Relaxed structures from a DFT study of Ni(EtCp)2 adsorbed on Al/Ni-terminated NiAl(110) precovered with 12.2 Al per nm²

They can include metastable forms and reference structures, such as a clean host or a free molecule. Learned potentials proposed many of the starting structures, and made any amorphous part.

A slab (Al76C14H18Ni57), relaxed in rev-vdW-DF2 with the first 56 atoms held:
165
Lattice="14.112 0 0 -4.704 11.6418 0 0 0 27.5" pbc="T T F"
Ni 0 0 6
Ni 7.056 0 6
Al 4.704 0.832 6
Al 11.76 0.832 6
Ni 2.352 1.663 6
Ni 9.408 1.663 6
Al 0 2.495 6
Al 7.056 2.495 6
Ni 4.704 3.326 6
Ni 11.76 3.326 6
Al 2.352 4.158 6
Al 9.408 4.158 6
Ni 0 4.989 6
Ni 7.056 4.989 6
Al -2.352 5.821 6
Al 4.704 5.821 6
Ni 2.352 6.652 6
Ni 9.408 6.652 6
Al 0 7.484 6
Al 7.056 7.484 6
Ni -2.352 8.316 6
Ni 4.704 8.316 6
Al 2.352 9.147 6
Al 9.408 9.147 6
Ni 0 9.979 6
Ni 7.056 9.979 6
Al -2.352 10.81 6
Al 4.704 10.81 6
Ni 3.528 0 8.037
Ni 10.584 0 8.037
Al 1.176 0.832 8.037
Al 8.232 0.832 8.037
Ni 5.88 1.663 8.037
Ni 12.936 1.663 8.037
Al 3.528 2.495 8.037
Al 10.584 2.495 8.037
Ni 1.176 3.326 8.037
Ni 8.232 3.326 8.037
Al -1.176 4.158 8.037
Al 5.88 4.158 8.037
Ni 3.528 4.989 8.037
Ni 10.584 4.989 8.037
Al 1.176 5.821 8.037
Al 8.232 5.821 8.037
Ni -1.176 6.652 8.037
Ni 5.88 6.652 8.037
Al 3.528 7.484 8.037
Al 10.584 7.484 8.037
Ni 1.176 8.316 8.037
Ni 8.232 8.316 8.037
Al -1.176 9.147 8.037
Al 5.88 9.147 8.037
Ni -3.528 9.979 8.037
Ni 3.528 9.979 8.037
Al 1.176 10.81 8.037
Al 8.232 10.81 8.037
Ni 0.002 0.017 10.034
Ni 2.368 1.679 10.043
Ni 9.404 1.703 10.038
Ni 11.776 3.327 10.023
Ni -0.013 4.999 10.027
Ni 2.345 6.615 9.996
Ni -2.345 8.311 10.036
Ni 4.693 8.33 10.032
Al 9.388 9.138 10.036
Ni 0.002 9.99 10.036
Al -2.344 10.823 10.012
Al 11.764 0.833 10.104
Al 4.72 0.854 10.066
Al 0.012 2.503 10.118
Al 7.04 2.491 10.097
Ni 4.707 3.348 10.101
Al 2.349 4.144 10.111
Al 9.417 4.176 10.118
Ni 7.061 4.965 10.098
Al 4.719 5.816 10.084
Al 11.75 5.826 10.12
Ni 9.391 6.635 10.061
Al 0.005 7.491 10.125
Al 7.042 7.467 10.081
Al 2.317 9.123 10.082
Ni 7.033 9.976 10.074
Al 4.718 10.825 10.067
Ni 2.351 11.625 10.057
Al 8.279 0.814 12.027
Al 10.604 2.49 12.026
Al -1.178 4.173 12.03
Al 1.179 5.832 12.023
Al 3.484 7.473 11.983
Al 10.587 7.511 12.036
Al -1.165 9.159 12.043
Ni -3.512 10.013 11.963
Ni 3.525 9.963 12.023
Al 8.251 10.817 12.043
Ni -1.196 11.639 12.005
Al 1.185 0.86 12.051
Ni 3.582 4.996 12.138
Ni 8.227 8.323 12.08
Al 5.83 9.093 12.133
Al 1.198 10.823 12.112
Ni 5.828 1.648 12.206
Al 3.541 2.524 12.151
Ni 8.211 3.285 12.164
Al 5.891 4.141 12.234
Al 8.199 5.781 12.167
Ni 5.9 6.626 12.176
Ni 5.928 11.539 12.199
Ni 12.96 1.652 12.259
Ni 1.22 3.316 12.317
Ni 10.527 5.045 12.347
Ni -1.19 6.688 12.277
Ni 1.161 8.391 12.403
Al -2.378 10.789 14.047
Al 9.48 9.234 14.057
Al 4.605 0.745 14.18
Al 7.208 1.946 14.164
Al 9.617 3.656 14.232
Al 2.243 4.686 14.247
Al 4.449 6.348 14.193
Al 2.936 8.78 14.233
Al 4.281 11.111 14.185
Al 11.281 1.334 14.297
Al -0.378 3.087 14.349
Al 7.055 7.443 14.261
Al -2.004 5.271 14.359
Al 0.457 6.858 14.376
Al -2.07 8 14.448
Al 13.856 0.369 14.453
Al 9.655 6.548 14.46
Al 0.192 9.646 14.515
Al 6.918 10.225 14.498
Al 2.117 1.921 14.561
C 7.294 2.855 15.993
H 6.353 3.432 16.031
C 8.558 3.751 16.022
H 8.3 4.818 16.13
C 7.499 1.923 17.138
C 9.371 3.192 17.14
H 10.391 3.53 17.345
H 9.894 0.052 17.366
H 6.811 1.1 17.355
C 8.877 1.902 17.54
H 7.255 6.494 17.698
H 9.772 6.053 17.751
H 9.369 7.788 17.811
C 9.626 0.764 18.172
H 11.622 1.641 18.236
C 9.291 6.836 18.358
Ni 7.972 3.264 18.584
C 7.828 6.496 18.643
H 8.942 0.215 18.841
H 5.507 4.672 18.771
C 10.893 1.177 18.918
C 6.406 4.425 19.334
C 7.61 5.189 19.35
H 9.87 6.939 19.288
H 7.385 7.306 19.253
H 11.377 0.303 19.375
H 10.664 1.901 19.714
C 6.588 3.271 20.169
C 8.537 4.492 20.208
H 5.849 2.494 20.351
H 9.555 4.806 20.426
C 7.895 3.334 20.734
H 8.339 2.606 21.408

A slab (Al76C14H18Ni57), relaxed in rev-vdW-DF2 with the first 56 atoms held:
165
Lattice="14.112 0 0 -4.704 11.6418 0 0 0 27.5" pbc="T T F"
Ni 0 0 6
Ni 7.056 0 6
Al 4.704 0.832 6
Al 11.76 0.832 6
Ni 2.352 1.663 6
Ni 9.408 1.663 6
Al 0 2.495 6
Al 7.056 2.495 6
Ni 4.704 3.326 6
Ni 11.76 3.326 6
Al 2.352 4.158 6
Al 9.408 4.158 6
Ni 0 4.989 6
Ni 7.056 4.989 6
Al -2.352 5.821 6
Al 4.704 5.821 6
Ni 2.352 6.652 6
Ni 9.408 6.652 6
Al 0 7.484 6
Al 7.056 7.484 6
Ni -2.352 8.316 6
Ni 4.704 8.316 6
Al 2.352 9.147 6
Al 9.408 9.147 6
Ni 0 9.979 6
Ni 7.056 9.979 6
Al -2.352 10.81 6
Al 4.704 10.81 6
Ni 3.528 0 8.037
Ni 10.584 0 8.037
Al 1.176 0.832 8.037
Al 8.232 0.832 8.037
Ni 5.88 1.663 8.037
Ni 12.936 1.663 8.037
Al 3.528 2.495 8.037
Al 10.584 2.495 8.037
Ni 1.176 3.326 8.037
Ni 8.232 3.326 8.037
Al -1.176 4.158 8.037
Al 5.88 4.158 8.037
Ni 3.528 4.989 8.037
Ni 10.584 4.989 8.037
Al 1.176 5.821 8.037
Al 8.232 5.821 8.037
Ni -1.176 6.652 8.037
Ni 5.88 6.652 8.037
Al 3.528 7.484 8.037
Al 10.584 7.484 8.037
Ni 1.176 8.316 8.037
Ni 8.232 8.316 8.037
Al -1.176 9.147 8.037
Al 5.88 9.147 8.037
Ni -3.528 9.979 8.037
Ni 3.528 9.979 8.037
Al 1.176 10.81 8.037
Al 8.232 10.81 8.037
Ni 14.107 0.007 10.037
Ni 9.416 1.698 9.997
Ni 11.775 3.319 10.027
Ni -0.013 4.99 10.022
Ni 2.354 6.611 10.038
Ni 9.394 6.637 10.042
Ni -2.354 8.3 10.032
Al 9.402 9.136 10.009
Ni 7.054 9.967 10.037
Al -2.331 10.821 10.035
Ni 2.362 11.627 10.031
Al 4.718 0.848 10.081
Al 11.757 0.826 10.123
Ni 2.371 1.681 10.061
Al 0.013 2.491 10.121
Al 7.041 2.499 10.084
Ni 4.699 3.35 10.102
Al 2.345 4.14 10.122
Al 9.41 4.172 10.109
Ni 7.051 4.967 10.102
Al 4.718 5.823 10.099
Al 11.75 5.814 10.118
Al -0.004 7.482 10.106
Al 7.038 7.46 10.066
Ni 4.705 8.333 10.057
Al 2.336 9.132 10.068
Ni 0.023 9.98 10.073
Al 4.739 10.834 10.08
Al 1.175 0.807 12.038
Al 8.276 0.842 11.984
Al 10.583 2.487 12.02
Al -1.17 4.145 12.03
Al 1.158 5.824 12.032
Al 3.478 7.505 12.024
Ni 8.256 8.32 11.997
Al -1.197 9.14 12.041
Ni -3.543 9.947 11.96
Ni 3.531 9.996 12.022
Al 8.223 10.8 12.041
Ni 8.177 3.32 12.136
Al 8.22 5.792 12.148
Al 10.577 7.457 12.05
Al 5.857 9.136 12.112
Al 1.226 10.862 12.131
Ni -1.17 11.634 12.081
Ni 5.86 1.688 12.177
Al 3.562 2.533 12.171
Al 5.869 4.174 12.24
Ni 3.551 5.032 12.176
Ni 5.927 6.667 12.21
Ni 1.123 8.414 12.205
Ni 12.953 1.631 12.274
Ni 10.543 5.001 12.309
Ni -1.196 6.663 12.267
Ni 1.238 3.274 12.36
Ni 5.899 11.572 12.387
Al 9.435 9.17 14.044
Al -2.425 10.721 14.054
Al 7.315 1.968 14.193
Al 9.518 3.633 14.24
Al 4.535 6.383 14.165
Al 7.163 7.572 14.162
Al 2.769 8.854 14.183
Al 4.133 11.177 14.232
Al 4.709 0.866 14.261
Al 2.15 4.66 14.251
Al -1.979 5.224 14.35
Al 0.488 6.974 14.311
Al 13.83 0.319 14.444
Al 11.302 1.461 14.373
Al -0.348 3.047 14.36
Al -2.092 7.942 14.449
Al 2.107 1.764 14.468
Al 0.135 9.728 14.494
Al 6.868 10.318 14.506
Al 9.644 6.396 14.56
C 3.241 4.546 16.033
C 4.45 5.516 16.023
H 3.555 3.491 16.089
H 5.422 4.992 16.075
H 5.075 8.255 16.493
C 2.423 5.01 17.187
C 4.199 6.45 17.165
H 1.439 4.592 17.416
C 5.078 7.638 17.419
H 6.249 2.866 17.489
H 8.475 3.975 17.478
H 7.216 5.228 17.521
H 6.124 7.3 17.528
C 2.836 6.318 17.594
C 7.663 4.397 18.09
H 2.25 7.047 18.155
C 6.626 3.326 18.422
H 3.689 8.974 18.439
Ni 3.861 5.019 18.6
C 4.678 8.519 18.599
H 5.399 9.339 18.729
H 3.933 2.203 18.922
H 7.123 2.504 18.971
H 8.115 4.817 19.001
C 5.462 3.812 19.24
C 4.215 3.135 19.409
H 4.641 7.942 19.534
C 5.394 5.003 20.044
H 6.176 5.755 20.127
C 3.406 3.881 20.332
H 2.402 3.617 20.657
C 4.146 5.025 20.739
H 3.807 5.801 21.42

A slab (Al76C14H18Ni57), relaxed in rev-vdW-DF2 with the first 56 atoms held:
165
Lattice="14.112 0 0 -4.704 11.6418 0 0 0 27.5" pbc="T T F"
Ni 0 0 6
Ni 7.056 0 6
Al 4.704 0.832 6
Al 11.76 0.832 6
Ni 2.352 1.663 6
Ni 9.408 1.663 6
Al 0 2.495 6
Al 7.056 2.495 6
Ni 4.704 3.326 6
Ni 11.76 3.326 6
Al 2.352 4.158 6
Al 9.408 4.158 6
Ni 0 4.989 6
Ni 7.056 4.989 6
Al -2.352 5.821 6
Al 4.704 5.821 6
Ni 2.352 6.652 6
Ni 9.408 6.652 6
Al 0 7.484 6
Al 7.056 7.484 6
Ni -2.352 8.316 6
Ni 4.704 8.316 6
Al 2.352 9.147 6
Al 9.408 9.147 6
Ni 0 9.979 6
Ni 7.056 9.979 6
Al -2.352 10.81 6
Al 4.704 10.81 6
Ni 3.528 0 8.037
Ni 10.584 0 8.037
Al 1.176 0.832 8.037
Al 8.232 0.832 8.037
Ni 5.88 1.663 8.037
Ni 12.936 1.663 8.037
Al 3.528 2.495 8.037
Al 10.584 2.495 8.037
Ni 1.176 3.326 8.037
Ni 8.232 3.326 8.037
Al -1.176 4.158 8.037
Al 5.88 4.158 8.037
Ni 3.528 4.989 8.037
Ni 10.584 4.989 8.037
Al 1.176 5.821 8.037
Al 8.232 5.821 8.037
Ni -1.176 6.652 8.037
Ni 5.88 6.652 8.037
Al 3.528 7.484 8.037
Al 10.584 7.484 8.037
Ni 1.176 8.316 8.037
Ni 8.232 8.316 8.037
Al -1.176 9.147 8.037
Al 5.88 9.147 8.037
Ni -3.528 9.979 8.037
Ni 3.528 9.979 8.037
Al 1.176 10.81 8.037
Al 8.232 10.81 8.037
Ni 9.415 1.695 10.006
Ni 11.752 3.326 10.018
Ni -0.007 4.984 10.005
Ni 2.369 6.626 10.023
Ni -2.356 8.316 10.031
Al 9.396 9.132 10.037
Ni 2.36 11.616 10.033
Ni 9.397 11.632 10.047
Al 4.717 0.848 10.084
Al 11.755 0.823 10.118
Ni 2.364 1.672 10.063
Al -0.002 2.478 10.091
Al 7.041 2.494 10.082
Ni 4.707 3.344 10.102
Al 2.355 4.14 10.084
Al 9.406 4.174 10.108
Ni 7.06 4.972 10.104
Al -2.355 5.829 10.102
Al 4.726 5.82 10.097
Ni 9.391 6.634 10.072
Al 0.001 7.487 10.097
Al 7.047 7.462 10.086
Ni 4.718 8.327 10.069
Al 2.336 9.128 10.071
Ni 0.015 9.988 10.06
Ni 7.047 9.959 10.057
Al -2.342 10.82 10.051
Al 4.738 10.829 10.078
Al 8.272 0.832 11.985
Al 10.575 2.506 12.025
Al -1.173 4.151 11.99
Al 1.166 5.815 11.987
Al 3.496 7.495 12.028
Al 10.606 7.48 12.049
Al -1.184 9.154 12.04
Ni -3.554 9.963 12.024
Ni 3.529 9.993 12.017
Ni 3.535 0.002 12.094
Al 1.178 0.825 12.058
Ni 8.175 3.307 12.13
Ni 3.547 4.977 12.136
Ni 8.252 8.3 12.066
Al 1.221 10.842 12.127
Al 8.223 10.798 12.058
Ni 12.948 1.642 12.233
Ni 5.862 1.684 12.181
Al 3.544 2.519 12.163
Ni 1.185 3.281 12.179
Al 5.878 4.171 12.228
Al 8.217 5.779 12.193
Ni -1.158 6.672 12.24
Ni 5.912 6.676 12.222
Ni 1.135 8.381 12.22
Al 5.844 9.139 12.16
Ni 10.591 5.026 12.256
Ni 5.916 11.601 12.333
Al 4.386 6.151 14.127
Al 9.441 9.147 14.128
Al -2.396 10.736 14.099
Al 4.752 0.844 14.248
Al 7.348 1.965 14.2
Al 9.503 3.708 14.237
Al 2.114 4.55 14.163
Al 2.79 8.861 14.177
Al 4.185 11.163 14.219
Al -0.313 3.028 14.27
Al -1.893 5.216 14.328
Al 0.592 6.929 14.323
Al 7.09 7.554 14.251
Al 13.845 0.337 14.447
Al 11.309 1.491 14.359
Al -1.994 7.919 14.433
Al 9.797 6.4 14.505
Al 0.161 9.697 14.499
Al 6.873 10.373 14.503
Al 2.177 1.839 14.577
C 5.216 5.947 15.975
H 5.296 4.849 16.078
C 6.586 6.662 16.074
H 7.417 5.958 16.235
C 4.394 6.607 17.032
H 3.331 6.39 17.164
C 6.396 7.652 17.17
H 4.226 9.79 17.203
H 7.159 8.389 17.437
C 5.002 7.838 17.461
H 3.695 3.774 17.585
H 3.936 2.015 17.684
H 6.158 3.122 17.75
H 2.262 8.429 17.938
C 4.346 9.062 18.031
C 4.051 2.96 18.235
C 5.509 3.171 18.643
Ni 5.667 6.398 18.583
C 2.985 8.811 18.675
H 5.035 9.535 18.751
H 7.965 4.779 19.002
H 3.389 2.917 19.113
H 2.573 9.742 19.089
H 5.827 2.327 19.283
C 5.778 4.455 19.374
C 7.043 5.108 19.477
H 3.062 8.075 19.49
C 4.841 5.239 20.139
H 3.782 5.021 20.255
C 6.888 6.276 20.299
H 7.675 6.982 20.555
C 5.533 6.337 20.731
H 5.094 7.106 21.361

A slab (Al76C14H18Ni57), relaxed in rev-vdW-DF2 with the first 56 atoms held:
165
Lattice="14.112 0 0 -4.704 11.6418 0 0 0 27.5" pbc="T T F"
Ni 0 0 6
Ni 7.056 0 6
Al 4.704 0.832 6
Al 11.76 0.832 6
Ni 2.352 1.663 6
Ni 9.408 1.663 6
Al 0 2.495 6
Al 7.056 2.495 6
Ni 4.704 3.326 6
Ni 11.76 3.326 6
Al 2.352 4.158 6
Al 9.408 4.158 6
Ni 0 4.989 6
Ni 7.056 4.989 6
Al -2.352 5.821 6
Al 4.704 5.821 6
Ni 2.352 6.652 6
Ni 9.408 6.652 6
Al 0 7.484 6
Al 7.056 7.484 6
Ni -2.352 8.316 6
Ni 4.704 8.316 6
Al 2.352 9.147 6
Al 9.408 9.147 6
Ni 0 9.979 6
Ni 7.056 9.979 6
Al -2.352 10.81 6
Al 4.704 10.81 6
Ni 3.528 0 8.037
Ni 10.584 0 8.037
Al 1.176 0.832 8.037
Al 8.232 0.832 8.037
Ni 5.88 1.663 8.037
Ni 12.936 1.663 8.037
Al 3.528 2.495 8.037
Al 10.584 2.495 8.037
Ni 1.176 3.326 8.037
Ni 8.232 3.326 8.037
Al -1.176 4.158 8.037
Al 5.88 4.158 8.037
Ni 3.528 4.989 8.037
Ni 10.584 4.989 8.037
Al 1.176 5.821 8.037
Al 8.232 5.821 8.037
Ni -1.176 6.652 8.037
Ni 5.88 6.652 8.037
Al 3.528 7.484 8.037
Al 10.584 7.484 8.037
Ni 1.176 8.316 8.037
Ni 8.232 8.316 8.037
Al -1.176 9.147 8.037
Al 5.88 9.147 8.037
Ni -3.528 9.979 8.037
Ni 3.528 9.979 8.037
Al 1.176 10.81 8.037
Al 8.232 10.81 8.037
Ni 9.415 1.698 10.003
Ni 11.751 3.329 10.017
Ni -0.007 4.986 10.004
Ni 2.368 6.629 10.024
Ni -2.359 8.319 10.033
Al 9.394 9.134 10.037
Ni 2.358 11.617 10.03
Ni 9.397 11.634 10.046
Al 4.716 0.85 10.084
Al 11.755 0.825 10.117
Ni 2.363 1.675 10.064
Al -0.003 2.48 10.092
Al 7.04 2.496 10.081
Ni 4.706 3.347 10.104
Al 2.355 4.143 10.087
Al 9.403 4.176 10.107
Ni 7.057 4.974 10.105
Al -2.357 5.832 10.102
Al 4.724 5.822 10.1
Ni 9.39 6.636 10.073
Al -0.002 7.488 10.096
Al 7.044 7.462 10.088
Ni 4.715 8.328 10.07
Al 2.334 9.129 10.07
Ni 0.013 9.99 10.061
Ni 7.046 9.959 10.057
Al -2.343 10.823 10.051
Al 4.738 10.831 10.076
Al 8.271 0.834 11.977
Al 10.574 2.509 12.021
Al -1.175 4.155 11.989
Al 1.164 5.818 11.987
Al 3.494 7.499 12.032
Al -1.188 9.157 12.04
Ni -3.558 9.966 12.024
Ni 3.528 9.997 12.013
Ni 3.534 0.006 12.097
Al 1.177 0.829 12.058
Ni 8.171 3.311 12.131
Ni 3.547 4.983 12.147
Al 10.601 7.482 12.053
Ni 8.248 8.306 12.066
Al 1.22 10.845 12.126
Al 8.222 10.803 12.056
Ni 12.946 1.646 12.235
Ni 5.86 1.687 12.18
Al 3.542 2.522 12.165
Ni 1.184 3.286 12.182
Al 5.875 4.175 12.233
Al 8.213 5.784 12.194
Ni -1.16 6.677 12.241
Ni 5.908 6.679 12.233
Ni 1.13 8.383 12.213
Al 5.842 9.142 12.161
Ni 10.587 5.029 12.252
Ni 5.915 11.607 12.332
Al 4.383 6.16 14.143
Al 9.434 9.153 14.128
Al -2.403 10.742 14.099
Al 4.751 0.851 14.25
Al 7.352 1.959 14.191
Al 9.504 3.714 14.228
Al 2.109 4.557 14.168
Al 2.77 8.882 14.166
Al 4.184 11.171 14.214
Al -0.316 3.037 14.272
Al -1.906 5.221 14.324
Al 0.584 6.937 14.32
Al 7.088 7.555 14.258
Al 13.841 0.347 14.446
Al 11.304 1.501 14.36
Al -2.004 7.924 14.433
Al 9.781 6.404 14.515
Al 0.149 9.706 14.5
Al 6.872 10.384 14.496
Al 2.174 1.846 14.583
C 5.165 6.035 16.024
C 6.54 6.743 16.11
H 5.232 4.944 16.186
H 7.368 6.047 16.317
C 4.332 6.751 17.038
H 4.181 9.946 17.069
H 7.191 3.791 17.246
H 3.267 6.54 17.168
C 6.338 7.79 17.151
C 4.939 7.998 17.413
H 7.101 8.536 17.391
H 8.775 3.099 17.657
H 2.2 8.627 17.838
C 4.288 9.25 17.925
C 7.845 3.502 18.084
H 8.705 5.457 18.441
H 7.347 2.686 18.63
Ni 5.584 6.633 18.624
C 2.918 9.036 18.566
H 4.974 9.746 18.632
H 2.509 9.987 18.935
C 8.134 4.692 18.998
H 5.258 3.864 19.192
H 2.982 8.335 19.412
C 5.587 4.802 19.633
C 6.913 5.327 19.598
H 8.802 4.365 19.817
C 4.747 5.731 20.34
C 6.875 6.597 20.281
H 7.728 7.258 20.42
H 3.682 5.608 20.525
C 5.554 6.822 20.768
H 5.215 7.693 21.323
